Relaxed structures from a DFT study of SiH4 adsorbed on amorphous InGaZnO4 with 6.9 OH per nm²

They can include metastable forms and reference structures, such as a clean host or a free molecule. Learned potentials proposed many of the starting structures, and made any amorphous part.

A slab (Ga12H18In12O55SiZn12), relaxed in r2SCAN+rVV10 with the first 49 atoms held:
110
Lattice="10.829 0 0 0.3179 10.7511 0 0 0 29" pbc="T T F"
H 6.159 1.301 5.038
H 9.985 6.903 5
O 6.706 1.677 5.732
H 1.831 8.44 5.737
O 10.09 6.826 5.95
H 6.772 5.285 6.134
O 8.868 9.608 6.05
O 2.513 8.651 6.381
H 3.297 10.146 6.561
Zn 3.717 7.121 6.902
Zn 6.086 3.032 7.03
O 6.423 4.947 6.963
O 2.601 5.678 7.016
In 7.698 0.346 7.124
Zn 0.766 6.134 7.088
Ga 9.493 8.29 7.071
O 3.888 10.652 7.162
O 5.386 7.717 7.442
O 4.489 2.702 8.114
O 0.259 7.92 8.051
O 1.716 3.176 8.243
Zn 1.709 9.127 8.236
Ga 4.83 9.322 8.173
O 7.258 2.042 8.269
In 2.622 1.39 8.402
H 9.552 5.044 8.396
O 10.501 5.272 8.447
O 8.415 7.617 8.45
O 6.345 10.305 8.376
In 3.377 4.463 8.578
In 6.727 6.307 8.645
O 9.246 10.389 8.787
O 0.994 0.127 8.881
O 3.435 8.629 9.243
In 5.629 1.426 9.6
O 8.09 4.944 9.619
O 4.987 5.459 9.582
Ga 10.218 0.599 9.681
O 9.913 2.411 9.734
Zn 8.079 2.971 9.749
In 10.23 7.105 9.838
In 7.68 9.351 9.783
In 0.573 3.853 9.89
O 3.678 0.929 10.12
O 2.184 5.177 10.183
Zn 4.381 7.154 10.381
O 6.287 7.765 10.385
O 6.467 2.804 10.964
Zn 2.419 8.977 10.968
O 0.565 8.503 10.884
O 6.586 0.078 10.97
O 1.54 2.357 11.109
O 10.397 5.535 11.21
Zn 5.677 4.578 11.29
Ga 8.678 4.974 11.441
O 8.767 8.319 11.447
O 9.961 0.34 11.521
Ga 2.894 1.191 11.863
O 3.301 7.318 11.903
Ga 7.116 7.545 12.081
Ga 10.279 9.335 12.087
O 8.898 3.289 12.197
O 7.181 5.718 12.213
In 2.309 5.43 12.276
O 3.049 10.107 12.323
In 10.751 2.176 12.431
In 6.543 1.265 12.594
O 4.265 4.609 12.657
O 4.451 1.65 12.879
Zn 4.102 8.615 13.148
O 6.005 8.483 13.187
O 1.63 1.336 13.445
O 0.966 4.072 13.514
Ga 4.728 3.241 13.76
O 1.338 6.598 13.829
O 10.808 9.62 13.832
O 6.601 2.937 14.024
Ga 8.409 3.358 14.011
O 7.434 0.04 14.053
Zn 1.895 10.295 14.184
H 1.871 7.283 14.287
O 9.758 2.115 14.434
O 9.126 4.964 14.485
O 8.356 7.94 14.51
Ga 7.006 9.196 14.572
Zn 9.228 0.316 14.731
Ga 0.208 5.367 14.731
O 2.926 8.697 14.737
In 1.474 2.562 15.08
O 3.596 3.184 15.256
Zn 10.265 8.429 15.254
Ga 8.479 6.378 15.497
H 3.423 8.792 15.558
H 3.667 3.948 15.838
O 10.299 6.676 15.945
O 1.409 0.68 16.008
O 5.974 9.133 16.066
O 0.953 4.288 16.173
O 9.966 10.063 16.359
H 0.633 0.426 16.527
H 8.185 3.327 16.468
H 5.94 9.972 16.534
O 7.112 5.993 16.586
H 6.597 6.793 16.749
H 7.076 1.273 17.021
H 5.78 3.318 16.962
H 0.476 4.345 17.005
H 9.307 10.007 17.056
Si 7.094 2.738 17.285
H 7.424 2.955 18.714

A slab (Ga12H18In12O55SiZn12), relaxed in r2SCAN+rVV10 with the first 49 atoms held:
110
Lattice="10.829 0 0 0.3179 10.7511 0 0 0 29" pbc="T T F"
H 6.159 1.301 5.038
H 9.985 6.903 5
O 6.706 1.677 5.732
H 1.831 8.44 5.737
O 10.09 6.826 5.95
H 6.772 5.285 6.134
O 8.868 9.608 6.05
O 2.513 8.651 6.381
H 3.297 10.146 6.561
Zn 3.717 7.121 6.902
Zn 6.086 3.032 7.03
O 6.423 4.947 6.963
O 2.601 5.678 7.016
In 7.698 0.346 7.124
Zn 0.766 6.134 7.088
Ga 9.493 8.29 7.071
O 3.888 10.652 7.162
O 5.386 7.717 7.442
O 4.489 2.702 8.114
O 0.259 7.92 8.051
O 1.716 3.176 8.243
Zn 1.709 9.127 8.236
Ga 4.83 9.322 8.173
O 7.258 2.042 8.269
In 2.622 1.39 8.402
H 9.552 5.044 8.396
O 10.501 5.272 8.447
O 8.415 7.617 8.45
O 6.345 10.305 8.376
In 3.377 4.463 8.578
In 6.727 6.307 8.645
O 9.246 10.389 8.787
O 0.994 0.127 8.881
O 3.435 8.629 9.243
In 5.629 1.426 9.6
O 8.09 4.944 9.619
O 4.987 5.459 9.582
Ga 10.218 0.599 9.681
O 9.913 2.411 9.734
Zn 8.079 2.971 9.749
In 10.23 7.105 9.838
In 7.68 9.351 9.783
In 0.573 3.853 9.89
O 3.678 0.929 10.12
O 2.184 5.177 10.183
Zn 4.381 7.154 10.381
O 6.287 7.765 10.385
O 6.467 2.804 10.964
Zn 2.419 8.977 10.968
O 0.567 8.507 10.876
O 6.59 0.077 10.971
O 1.537 2.363 11.118
O 10.396 5.537 11.213
Zn 5.664 4.569 11.299
Ga 8.674 4.975 11.434
O 8.77 8.321 11.431
O 9.958 0.35 11.521
Ga 2.895 1.193 11.862
O 3.299 7.313 11.904
Ga 7.126 7.54 12.083
Ga 10.277 9.342 12.071
O 8.909 3.309 12.219
O 7.182 5.713 12.219
In 2.306 5.419 12.281
O 3.054 10.103 12.327
In 10.755 2.183 12.453
In 6.537 1.266 12.592
O 4.249 4.588 12.661
O 4.457 1.652 12.849
Zn 4.104 8.603 13.146
O 6.008 8.48 13.195
O 1.632 1.338 13.45
O 0.956 4.052 13.538
Ga 4.714 3.228 13.78
O 1.326 6.577 13.829
O 10.822 9.633 13.808
O 6.591 2.929 14.022
Ga 8.39 3.343 14.022
O 7.436 0.042 14.058
Zn 1.908 10.294 14.171
H 1.875 7.256 14.276
O 9.734 2.104 14.448
O 8.408 7.902 14.382
Ga 7.071 9.172 14.537
O 9.094 4.908 14.629
Zn 9.239 0.304 14.733
O 2.907 8.671 14.725
Ga 0.223 5.33 14.766
In 1.506 2.54 15.112
O 3.595 3.056 15.25
Zn 10.347 8.414 15.201
Ga 8.533 6.428 15.489
H 3.34 8.716 15.584
H 5.322 5.267 15.674
O 10.341 6.689 15.938
O 1.403 0.638 16.004
H 3.962 3.401 16.093
O 6.216 8.994 16.141
O 0.92 4.241 16.202
O 9.963 10.009 16.335
H 0.631 0.381 16.527
H 6.089 9.813 16.626
O 7.209 6.464 16.731
H 6.779 7.348 16.713
H 0.451 4.287 17.039
Si 5.8 4.924 17.047
H 9.314 9.914 17.038
H 7.03 4.093 17.127
H 4.79 3.788 17.324
H 5.387 5.799 18.168

A slab (Ga12H18In12O55SiZn12), relaxed in r2SCAN+rVV10 with the first 49 atoms held:
110
Lattice="10.829 0 0 0.3179 10.7511 0 0 0 29" pbc="T T F"
H 6.159 1.301 5.038
H 9.985 6.903 5
O 6.706 1.677 5.732
H 1.831 8.44 5.737
O 10.09 6.826 5.95
H 6.772 5.285 6.134
O 8.868 9.608 6.05
O 2.513 8.651 6.381
H 3.297 10.146 6.561
Zn 3.717 7.121 6.902
Zn 6.086 3.032 7.03
O 6.423 4.947 6.963
O 2.601 5.678 7.016
In 7.698 0.346 7.124
Zn 0.766 6.134 7.088
Ga 9.493 8.29 7.071
O 3.888 10.652 7.162
O 5.386 7.717 7.442
O 4.489 2.702 8.114
O 0.259 7.92 8.051
O 1.716 3.176 8.243
Zn 1.709 9.127 8.236
Ga 4.83 9.322 8.173
O 7.258 2.042 8.269
In 2.622 1.39 8.402
H 9.552 5.044 8.396
O 10.501 5.272 8.447
O 8.415 7.617 8.45
O 6.345 10.305 8.376
In 3.377 4.463 8.578
In 6.727 6.307 8.645
O 9.246 10.389 8.787
O 0.994 0.127 8.881
O 3.435 8.629 9.243
In 5.629 1.426 9.6
O 8.09 4.944 9.619
O 4.987 5.459 9.582
Ga 10.218 0.599 9.681
O 9.913 2.411 9.734
Zn 8.079 2.971 9.749
In 10.23 7.105 9.838
In 7.68 9.351 9.783
In 0.573 3.853 9.89
O 3.678 0.929 10.12
O 2.184 5.177 10.183
Zn 4.381 7.154 10.381
O 6.287 7.765 10.385
O 6.467 2.804 10.964
Zn 2.419 8.977 10.968
O 0.564 8.503 10.885
O 6.587 0.078 10.97
O 1.54 2.357 11.11
O 10.397 5.535 11.21
Zn 5.677 4.578 11.29
Ga 8.678 4.974 11.441
O 8.767 8.319 11.449
O 9.962 0.34 11.521
Ga 2.895 1.191 11.863
O 3.301 7.319 11.903
Ga 7.115 7.545 12.08
Ga 10.28 9.335 12.088
O 8.899 3.289 12.198
O 7.181 5.718 12.213
In 2.309 5.43 12.276
O 3.049 10.107 12.323
In 10.751 2.176 12.431
In 6.544 1.266 12.594
O 4.265 4.609 12.657
O 4.451 1.65 12.879
Zn 4.102 8.615 13.148
O 6.006 8.483 13.187
O 1.631 1.336 13.445
O 0.967 4.073 13.514
Ga 4.729 3.241 13.76
O 1.336 6.6 13.828
O 10.807 9.62 13.834
O 6.601 2.938 14.023
Ga 8.409 3.359 14.012
O 7.434 0.041 14.054
Zn 1.896 10.295 14.184
H 1.869 7.284 14.286
O 9.758 2.116 14.435
O 9.127 4.965 14.484
O 8.354 7.944 14.522
Ga 7.003 9.198 14.574
Zn 9.228 0.317 14.732
Ga 0.209 5.368 14.731
O 2.926 8.697 14.737
In 1.475 2.563 15.081
O 3.597 3.183 15.256
Zn 10.265 8.431 15.258
Ga 8.48 6.377 15.501
H 3.426 8.793 15.557
H 3.671 3.946 15.841
O 10.3 6.676 15.947
O 1.411 0.68 16.008
O 5.96 9.143 16.06
O 0.952 4.288 16.173
O 9.97 10.066 16.361
H 0.634 0.426 16.526
H 8.185 3.328 16.459
H 5.92 9.986 16.519
O 7.113 5.983 16.586
H 6.591 6.778 16.752
H 5.782 3.322 16.964
H 0.474 4.345 17.005
H 7.083 1.282 17.051
H 9.312 10.013 17.059
Si 7.099 2.752 17.291
H 7.436 2.991 18.715

A slab (Ga12H18In12O55SiZn12), relaxed in r2SCAN+rVV10 with the first 49 atoms held:
110
Lattice="10.829 0 0 0.3179 10.7511 0 0 0 29" pbc="T T F"
H 6.159 1.301 5.038
H 9.985 6.903 5
O 6.706 1.677 5.732
H 1.831 8.44 5.737
O 10.09 6.826 5.95
H 6.772 5.285 6.134
O 8.868 9.608 6.05
O 2.513 8.651 6.381
H 3.297 10.146 6.561
Zn 3.717 7.121 6.902
Zn 6.086 3.032 7.03
O 6.423 4.947 6.963
O 2.601 5.678 7.016
In 7.698 0.346 7.124
Zn 0.766 6.134 7.088
Ga 9.493 8.29 7.071
O 3.888 10.652 7.162
O 5.386 7.717 7.442
O 4.489 2.702 8.114
O 0.259 7.92 8.051
O 1.716 3.176 8.243
Zn 1.709 9.127 8.236
Ga 4.83 9.322 8.173
O 7.258 2.042 8.269
In 2.622 1.39 8.402
H 9.552 5.044 8.396
O 10.501 5.272 8.447
O 8.415 7.617 8.45
O 6.345 10.305 8.376
In 3.377 4.463 8.578
In 6.727 6.307 8.645
O 9.246 10.389 8.787
O 0.994 0.127 8.881
O 3.435 8.629 9.243
In 5.629 1.426 9.6
O 8.09 4.944 9.619
O 4.987 5.459 9.582
Ga 10.218 0.599 9.681
O 9.913 2.411 9.734
Zn 8.079 2.971 9.749
In 10.23 7.105 9.838
In 7.68 9.351 9.783
In 0.573 3.853 9.89
O 3.678 0.929 10.12
O 2.184 5.177 10.183
Zn 4.381 7.154 10.381
O 6.287 7.765 10.385
O 6.467 2.804 10.964
Zn 2.419 8.977 10.968
O 0.567 8.507 10.876
O 6.59 0.077 10.971
O 1.537 2.363 11.118
O 10.395 5.537 11.213
Zn 5.663 4.569 11.3
Ga 8.674 4.975 11.434
O 8.77 8.321 11.431
O 9.958 0.35 11.521
Ga 2.895 1.193 11.862
O 3.299 7.313 11.904
Ga 7.126 7.54 12.083
Ga 10.277 9.342 12.07
O 8.908 3.309 12.219
O 7.182 5.713 12.219
In 2.306 5.419 12.281
O 3.053 10.103 12.328
In 10.755 2.184 12.452
In 6.537 1.267 12.592
O 4.249 4.587 12.662
O 4.456 1.652 12.849
Zn 4.103 8.603 13.146
O 6.008 8.48 13.195
O 1.63 1.337 13.45
O 0.955 4.052 13.538
Ga 4.713 3.228 13.781
O 1.326 6.577 13.829
O 10.821 9.633 13.808
O 6.59 2.929 14.022
Ga 8.39 3.343 14.022
O 7.436 0.042 14.057
Zn 1.907 10.295 14.171
H 1.875 7.257 14.276
O 9.733 2.105 14.448
O 8.408 7.902 14.382
Ga 7.071 9.172 14.536
O 9.094 4.908 14.63
Zn 9.238 0.304 14.732
O 2.906 8.672 14.725
Ga 0.223 5.33 14.766
In 1.503 2.54 15.112
Zn 10.345 8.415 15.201
O 3.594 3.053 15.25
Ga 8.533 6.428 15.489
H 3.338 8.718 15.584
H 5.325 5.264 15.671
O 10.341 6.689 15.938
O 1.401 0.638 16.005
H 3.96 3.4 16.093
O 6.218 8.996 16.141
O 0.922 4.243 16.202
O 9.959 10.009 16.334
H 0.628 0.382 16.526
H 6.096 9.814 16.629
O 7.208 6.465 16.731
H 6.779 7.35 16.713
H 0.452 4.289 17.038
Si 5.798 4.925 17.047
H 9.31 9.915 17.036
H 7.029 4.096 17.133
H 4.787 3.791 17.325
H 5.382 5.804 18.164
